Relaxed structures: amorphous Fe45Co44B11

A learned potential made each cell by melting and quenching, and DFT then relaxed it at 0 K.

A cell of the glass, with its volume free (B11Co43Fe44), relaxed in r2SCAN:
98
Lattice="10.1952 0 0 0 10.1952 0 0 0 10.1952" pbc="T T T"
Co 1.219 2.252 0.162
Fe 0.515 4.728 0.224
Co 6.81 7.485 0.293
Co 6.846 4.67 0.436
Fe 8.772 6.209 0.453
Co 8.846 3.053 0.642
Co 0.91 9.661 0.559
Co 8.836 8.801 0.844
Fe 7.502 0.84 0.954
Fe 3.57 2.345 1.072
Fe 2.461 6.237 1.088
Co 5.989 2.525 1.387
Fe 4.605 0.079 1.581
Fe 4.668 4.71 1.563
Co 9.822 1.055 1.692
Fe 4.504 7.475 1.944
Co 6.599 8.96 2.046
Fe 0.24 7.16 2.078
Co 2.52 4.163 2.163
Fe 2.171 0.602 2.308
B 0.779 5.228 2.285
Fe 6.584 6.257 2.26
Fe 2.35 8.451 2.312
Co 0.281 3.316 2.426
Fe 8.649 4.832 2.507
B 8.27 10.059 2.626
B 2.131 2.465 2.981
Co 8.291 2.205 3.136
Fe 6.241 0.91 3.201
Co 6.411 3.869 3.211
Fe 0.1 9.461 3.187
Fe 8.486 7.756 3.431
Fe 4.3 2.656 3.543
Co 2.217 6.134 3.497
Co 4.253 9.788 3.824
Fe 4.542 5.494 3.851
Co 0.376 1.515 3.961
Fe 5.888 7.936 4.048
B 2.124 9.551 4.089
Fe 10.091 5.585 4.256
B 9.829 3.359 4.41
Fe 1.765 3.856 4.532
Co 8.211 0.03 4.609
Fe 7.206 5.998 4.6
Fe 2.56 1.317 4.68
Co 3.506 7.624 4.668
Fe 1.037 7.864 4.703
Co 8.05 3.955 4.928
B 6.224 10.044 5.007
Co 6.681 2.014 5.151
B 9.378 8.766 5.175
Fe 5.586 4.039 5.639
Co 4.587 1.086 5.723
Fe 0.66 10.159 5.789
Fe 9.079 1.813 5.883
Fe 7.44 8.276 6.035
Co 2.795 9.385 6.035
Co 3.358 3.2 6.105
Fe 2.107 5.943 6.074
Fe 5.19 6.409 6.065
Fe 9.574 6.987 6.146
Co 5.098 8.887 6.122
Co 9.886 4.353 6.341
Co 1.1 2.281 6.436
B 2.661 1.073 6.768
Co 7.683 5.789 6.874
Fe 6.667 0.507 7.045
Fe 7.599 3.186 7.109
Co 9.11 9.691 7.227
Co 5.306 2.45 7.531
Co 1.08 8.105 7.518
Co 3.886 4.865 7.603
Fe 3.621 7.632 7.566
B 8.392 1.249 7.875
Fe 1.581 4.078 7.875
Fe 6.083 7.635 8.022
Fe 4.061 10.111 7.976
Co 6.109 4.754 8.134
Co 0.004 5.833 8.145
Co 1.387 0.254 8.26
Fe 9.885 2.668 8.386
Fe 3.045 2.226 8.526
Co 8.585 7.564 8.517
Fe 2.246 6.173 8.801
Co 8.501 4.546 8.855
B 9.931 9.069 9.03
B 7.189 6.109 9.084
Fe 7.37 9.64 9.141
Co 7.287 2.309 9.24
Co 9.395 0.737 9.543
Fe 5.283 1.165 9.638
Co 4.958 3.518 9.632
Fe 4.751 6.237 9.723
Co 5.09 8.917 9.837
Co 2.853 4.239 9.938
Co 0.529 7.407 9.932
Fe 2.833 8.254 9.883
Co 2.972 0.334 10.138

A cell of the glass, with its volume free (B11Co45Fe46), relaxed in r2SCAN:
102
Lattice="10.362 0 0 0 10.362 0 0 0 10.362" pbc="T T T"
Co 6.151 7.369 0.02
Fe 0.751 8.314 0.029
B 0.636 4.359 0.189
Fe 3.314 7.797 0.268
Fe 4.773 9.964 0.333
Co 7.382 3.424 0.439
Fe 4.102 5.548 0.477
Fe 9.885 6.234 0.811
Fe 0.866 0.211 0.932
Fe 4.969 2.487 0.88
Fe 2.401 3.629 1.039
Co 7.055 9.422 1.236
Co 8.981 1.095 1.258
Fe 9.562 3.492 1.342
Co 6.192 5.303 1.351
Fe 9.366 8.874 1.437
Fe 7.643 7.123 1.94
Fe 4.989 7.725 1.964
Co 3.071 1.631 2.083
Fe 2.702 9.435 2.077
Fe 6.68 1.347 2.169
Fe 1.519 7.283 2.153
Co 0.878 4.932 2.297
Co 4.299 4.039 2.502
Fe 0.731 2.033 2.624
Co 8.463 5.085 2.676
Co 4.813 10.189 2.676
Co 6.551 3.609 2.914
Co 3.347 6.036 2.911
Fe 0.366 9.585 3.13
Fe 8.302 0.122 3.336
Co 8.579 2.572 3.289
B 8.569 8.431 3.327
Co 9.904 6.875 3.38
Fe 6.442 8.753 3.611
Fe 4.826 1.916 3.665
Fe 5.851 5.991 3.704
Fe 2.456 3.489 3.859
Co 3.92 8.138 4.006
B 6.34 0.54 4.093
Co 2.29 0.582 4.077
Co 10.25 3.857 4.322
Co 9.983 1.096 4.509
Co 1.422 5.617 4.551
Co 7.802 6.975 4.709
Fe 1.672 7.975 4.683
Co 5.125 3.88 4.907
Co 7.934 4.484 4.876
Co 9.524 8.819 5.041
Fe 4.643 10.116 5.107
B 0.821 9.993 5.232
Fe 3.758 5.939 5.425
Fe 3.556 2.064 5.597
Co 5.753 7.833 5.597
Fe 7.474 9.918 5.573
Fe 9.835 6.549 5.841
Fe 8.561 2.393 6
Fe 6.104 1.64 6.068
Fe 1.079 2.024 6.071
Co 6.104 5.548 6.186
Co 2.552 4.055 6.297
B 6.77 3.642 6.361
Co 3.43 8.047 6.539
Fe 2.431 10.21 6.505
Fe 0.005 4.288 6.684
Co 9.892 0.194 6.812
Co 0.757 8.493 6.802
Co 1.594 6.222 6.898
B 4.308 0.793 6.97
B 4.999 6.79 7.14
Fe 5.656 9.519 7.194
Co 4.894 3.461 7.319
Fe 8.156 5.111 7.277
Co 8.57 8.658 7.34
Co 7.658 0.668 7.73
Co 2.767 1.94 7.882
Co 6.981 7.138 7.918
Co 9.95 2.152 8.011
Fe 3.477 5.73 8.128
Fe 7.424 2.985 8.259
Fe 10.114 6.537 8.463
Fe 1.582 3.943 8.611
Co 2.126 8.003 8.575
B 10.211 8.74 8.57
Fe 3.636 9.888 8.561
Co 1.165 0.021 8.728
Co 5.189 1.374 8.672
Co 4.676 7.788 8.757
Fe 5.768 5.27 8.855
Co 9.492 4.196 9.241
Co 6.703 9.377 9.213
B 5.776 3.177 9.428
Co 3.77 3.596 9.398
Fe 9.218 0.013 9.492
B 8.852 2.273 9.828
Co 8.553 7.979 9.807
Fe 7.885 5.696 9.929
Fe 1.784 5.929 9.996
Fe 6.974 1.188 10.121
Co 0.548 2.227 10.139
Fe 2.841 1.376 10.159
B 2.459 9.635 10.244

A cell of the glass, with its volume free (B11Co43Fe44), relaxed in r2SCAN:
98
Lattice="10.1794 0 0 0 10.1794 0 0 0 10.1794" pbc="T T T"
Co 3.503 1.457 0.298
Co 5.445 7.714 0.271
B 9.079 0.005 0.386
Fe 6.021 2.827 0.369
Fe 5.536 0.237 0.546
Co 1.742 5.22 0.562
Co 1.241 0.199 0.842
Co 9.683 8.295 0.824
Co 9.437 1.898 0.864
Fe 7.392 9.079 1.031
Fe 6.092 5.27 1.303
Co 9.88 5.959 1.261
Co 1.818 7.69 1.315
Co 8.105 4.097 1.448
Co 3.81 6.249 1.371
Fe 3.685 9.322 1.828
Fe 0.476 3.719 1.913
Fe 7.341 1.203 2.035
B 4.868 3.671 1.961
Fe 2.889 3.833 2.067
Fe 7.898 6.833 2.169
Co 4.784 1.598 2.332
Fe 2.422 1.529 2.503
B 0.43 1.589 2.491
Co 9.424 10.15 2.516
B 5.738 9.838 2.618
Fe 5.573 7.596 2.674
Co 1.611 5.803 2.988
Co 10.05 7.592 3.043
Fe 6.469 3.241 3.249
Fe 1.47 9.436 3.169
Co 9.011 2.611 3.3
Fe 4.63 5.324 3.342
Co 9.313 5.049 3.394
Fe 3.223 7.587 3.532
Fe 7.544 8.952 3.513
Co 6.914 5.554 3.812
Fe 3.892 2.979 4.106
Co 1.303 3.448 4.071
Fe 3.601 0.279 4.265
Co 5.963 0.953 4.313
Fe 8.24 0.856 4.583
Fe 0.638 1.2 4.606
B 7.964 4.022 4.561
Co 5.381 8.93 4.624
Co 8.486 7.018 4.729
Fe 9.79 9.168 4.93
Fe 2.978 5.463 5.017
Co 1.224 7.444 4.978
Co 0.241 5.467 5.282
Fe 5.546 4.291 5.473
Co 9.563 3.18 5.64
Co 5.781 6.673 5.63
Co 7.228 2.59 5.745
Co 2.089 9.483 5.799
Fe 3.691 7.762 5.862
Co 2.516 1.745 5.98
Co 4.898 1.926 6.131
Fe 7.692 8.879 6.077
B 3.737 3.551 6.195
Fe 1.75 3.982 6.319
Co 7.783 5.013 6.361
B 5.743 8.563 6.624
B 0.923 0.732 6.751
Fe 9.077 0.777 6.822
Fe 9.272 6.983 6.943
Fe 4.225 9.987 6.978
Fe 6.71 0.708 7.056
Fe 1.762 6.756 7.184
Co 3.903 5.214 7.333
B 5.962 5.415 7.269
Fe 0.365 8.941 7.252
Co 9.911 4.767 7.483
Co 0.708 2.512 7.748
Fe 7.011 7.122 7.718
B 2.697 8.607 7.775
Fe 8.359 2.783 7.893
Fe 5.817 3.378 7.908
Co 4.574 7.556 7.95
Co 3.276 2.739 8.073
Co 2.272 0.486 8.309
Fe 1.883 4.629 8.593
Co 5.002 1.262 8.683
Fe 6.23 9.177 8.697
Co 8.665 8.907 8.773
Co 10.124 0.745 8.956
Fe 7.674 4.896 8.974
Fe 0.073 6.509 9.173
Co 5.444 5.683 9.259
Fe 2.974 6.762 9.396
Fe 1.229 8.641 9.382
Co 7.598 1.006 9.478
Co 3.658 9.229 9.629
Fe 9.828 4.014 9.73
B 8.033 2.939 9.96
Fe 3.943 4.012 9.978
Co 7.74 6.992 9.994
Fe 1.554 2.573 10.111

A cell of the glass, with its volume free (B11Co45Fe46), relaxed in r2SCAN:
102
Lattice="10.3405 0 0 0 10.3405 0 0 0 10.3405" pbc="T T T"
Fe 4.858 0.13 0.163
Fe 3.587 4.611 0.227
Fe 8.342 2.074 0.331
Fe 5.095 6.387 0.256
Co 4.342 2.375 0.507
Co 6.436 4.026 0.516
Co 2.389 6.572 0.532
Co 6.958 0.244 1.026
Co 7.459 6.354 1.03
Co 10.258 7.527 1.094
Fe 2.284 0.567 1.21
Co 5.513 8.391 1.557
Fe 9.416 4.547 1.657
Co 0.08 10.05 1.706
Fe 0.313 2.4 1.78
Co 8.141 8.612 1.784
B 3.77 9.527 1.771
Co 2.002 4.403 1.882
B 5.807 5.541 2.036
Fe 2.066 8.344 2.036
Co 4.63 3.919 2.314
Co 6.669 2.222 2.385
Fe 4.692 0.921 2.509
Fe 3.795 6.332 2.558
Fe 2.755 2.411 2.741
Co 7.358 4.536 2.8
Fe 0.892 6.155 2.803
Co 8.633 0.537 2.862
Co 8.821 6.664 2.933
Co 6.464 9.8 3.176
Fe 6.366 7.078 3.356
Co 2.501 10.094 3.53
Co 4.284 8.591 3.559
Fe 0.662 1.145 3.698
B 9.379 4.901 3.731
Fe 0.087 8.67 3.676
Co 8.88 2.759 3.857
Fe 0.788 3.747 3.89
Co 3.01 4.728 4.182
Co 5.516 4.932 4.335
Co 2.223 7.417 4.314
Co 4.815 2.695 4.367
B 6.86 3.312 4.382
Fe 8.09 8.408 4.456
Fe 6.908 1.182 4.614
Fe 4.339 0.467 4.861
Fe 7.727 5.557 4.974
Fe 10.118 6.501 5.002
Fe 9.279 0.336 5.156
Fe 2.533 2.235 5.172
Co 4.535 6.773 5.205
Co 5.888 9.017 5.271
B 6.612 7.187 5.549
Co 1.263 9.988 5.612
Fe 9.526 4.289 5.78
B 9.613 8.682 5.814
Fe 0.285 2.149 5.966
Fe 3.501 8.713 5.956
Co 1.474 4.293 6.205
Fe 8.227 2.332 6.31
B 4.333 2.235 6.384
Co 6.122 3.281 6.368
Co 3.953 4.351 6.351
Co 0.954 7.821 6.426
Co 2.566 6.308 6.482
Fe 5.954 0.688 6.731
Co 7.903 9.641 6.654
Co 5.976 5.702 6.774
Co 8.414 7.108 6.799
Co 3.34 0.537 6.92
Co 7.949 4.62 7.439
Co 6.152 8.091 7.403
Co 2.495 2.617 7.581
Fe 0.007 5.734 7.596
Fe 1.02 0.723 7.744
Fe 10.004 9.031 7.939
Fe 2.346 8.938 7.981
Co 9.029 1.013 8.087
Fe 10.169 3.213 8.228
Fe 4.171 6.85 8.26
Fe 4.673 9.539 8.307
Co 4.893 1.884 8.427
B 7.954 8.616 8.379
Fe 2.372 4.854 8.458
Co 7.244 2.648 8.57
Fe 5.338 4.322 8.698
Co 6.901 0.23 8.881
Co 6.848 6.227 8.942
Co 1.341 7.073 8.902
B 3.547 3.152 9.138
Co 2.859 0.728 9.302
Fe 9.098 7.123 9.471
Fe 8.518 4.597 9.705
Fe 6.574 8.387 9.902
Fe 0.181 1.158 10.003
Fe 1.138 9.148 10.034
Fe 8.889 9.611 10.103
B 6.201 1.869 10.159
Fe 1.808 2.884 10.179
Fe 0.596 5.154 10.216
B 10.041 3.259 10.338
Fe 3.555 8.464 10.285
